Relaxed point defects in BeZn3S4 (I-42m)

Each is one defect in a periodic cell, named by the atoms that it adds and removes. Nearby atoms may have rearranged, and its site needn't be the most stable one. Unless it was free, the lattice is the bulk crystal's, which may come from another functional.

One Be vacancy (Be15S64Zn48, charge -2), relaxed in r2SCAN:
127
Lattice="0 -10.5248 -10.4821 -10.5248 0 -10.4821 10.5248 0 -10.4821" pbc="T T T"
S -1.41 -9.116 -27.456
Be -2.62 -7.907 -26.214
S -3.858 -9.12 -24.968
S 1.402 -9.124 -24.973
S -1.406 -6.668 -24.969
Zn 2.635 -10.522 -23.592
Zn -5.275 -7.908 -23.574
Zn 0.004 -7.893 -23.592
Zn -2.62 -5.253 -23.575
S -6.494 -9.302 -22.201
S -1.227 -9.302 -22.203
S 4.041 -9.3 -22.205
S -4.037 -6.491 -22.201
S 1.225 -6.484 -22.205
S -1.228 -4.035 -22.2
Zn -2.636 -7.892 -20.963
Zn 2.634 -7.891 -20.978
Be -5.264 -5.265 -20.957
Be -0.003 -5.244 -20.961
Zn -7.931 -7.935 -20.905
Zn -2.596 -2.596 -20.906
S -9.281 -9.286 -19.714
S -4.041 -9.296 -19.724
S 1.228 -9.298 -19.724
S 6.497 -9.302 -19.729
S -6.484 -6.485 -19.736
S -1.232 -6.487 -19.723
S 4.032 -6.494 -19.727
S -4.044 -4.045 -19.736
S 1.224 -4.03 -19.729
S -1.243 -1.246 -19.715
Zn -7.925 -10.473 -18.378
Zn -10.468 -7.931 -18.381
Zn 5.275 -7.909 -18.36
Zn 2.618 -5.251 -18.359
Zn -0.056 -2.601 -18.379
Zn -2.597 -0.058 -18.379
Zn -2.636 -10.523 -18.339
Zn -5.282 -7.892 -18.342
Zn -0.006 -7.892 -18.339
Zn -7.889 -5.283 -18.341
Zn -2.637 -5.245 -18.342
Zn -5.244 -2.637 -18.342
S -1.408 -9.12 -16.956
S 3.856 -9.117 -16.96
S -3.86 -6.667 -16.967
S 1.409 -6.67 -16.962
S 6.67 -6.673 -16.962
S -6.666 -3.86 -16.967
S 3.854 -3.857 -16.962
S 1.41 -1.413 -16.974
S -6.663 -9.119 -16.944
S -9.118 -6.666 -16.946
S -1.407 -3.865 -16.943
S -3.863 -1.408 -16.944
Zn 0 -0.002 -15.77
Zn -5.262 -10.521 -15.729
Be -7.887 -7.888 -15.719
Be -2.639 -7.888 -15.719
Be 2.619 -7.906 -15.711
Zn -5.263 -5.264 -15.728
Zn -0.006 -5.266 -15.727
Zn 5.262 -5.265 -15.733
Be -7.887 -2.64 -15.718
Be -2.64 -2.641 -15.719
Be 2.62 -2.623 -15.731
S -3.864 -9.123 -14.499
S 1.406 -9.119 -14.476
S -6.664 -6.665 -14.476
S -1.404 -6.664 -14.497
S 3.858 -6.669 -14.488
S -9.123 -3.865 -14.499
S -3.864 -3.863 -14.476
S 1.405 -3.86 -14.486
S 6.665 -3.86 -14.487
S -6.663 -1.405 -14.498
S -1.402 -1.405 -14.491
S 3.858 -1.408 -14.487
Zn -2.597 -10.473 -13.071
Zn -5.243 -7.891 -13.104
Zn -0.054 -7.932 -13.068
Zn -2.637 -5.284 -13.104
Zn 2.619 -5.277 -13.092
Zn -7.89 -5.244 -13.105
Zn -10.474 -2.599 -13.07
Zn -5.284 -2.638 -13.103
Zn -0.004 -2.636 -13.109
Zn 5.274 -2.621 -13.092
Zn -7.933 -0.057 -13.069
Zn -2.635 -0.007 -13.111
S -1.233 -9.296 -11.732
S -4.042 -6.484 -11.706
S 1.226 -6.495 -11.717
S -6.484 -4.044 -11.706
S -1.227 -4.044 -11.723
S 4.035 -4.038 -11.719
S -9.296 -1.235 -11.731
S -4.042 -1.228 -11.722
S 1.226 -1.227 -11.72
S 6.492 -1.227 -11.718
Zn -2.587 -7.939 -10.552
Zn -7.94 -2.59 -10.552
Be -5.263 -5.264 -10.484
Be 0.001 -5.285 -10.479
Zn -2.635 -2.637 -10.496
Zn 2.635 -2.636 -10.48
Be -5.284 -0.002 -10.48
Be 0 -0.001 -10.479
Be 5.282 -0.002 -10.479
S -1.225 -6.499 -9.247
S -4.032 -4.035 -9.245
S 1.231 -4.041 -9.241
S -6.498 -1.228 -9.248
S -1.229 -1.23 -9.243
S 4.039 -1.231 -9.24
Zn -2.617 -5.278 -7.877
Zn -5.276 -2.621 -7.878
Zn 0.004 -2.637 -7.857
Zn 2.634 -0.005 -7.856
S -1.41 -3.857 -6.479
S -3.858 -1.411 -6.48
S 1.405 -1.408 -6.474
Zn 0.005 -5.264 -5.248
Be -2.622 -2.622 -5.229
Zn -0.002 -0.002 -5.212
Zn 5.261 -0.008 -5.246
S -1.409 -1.409 -3.994
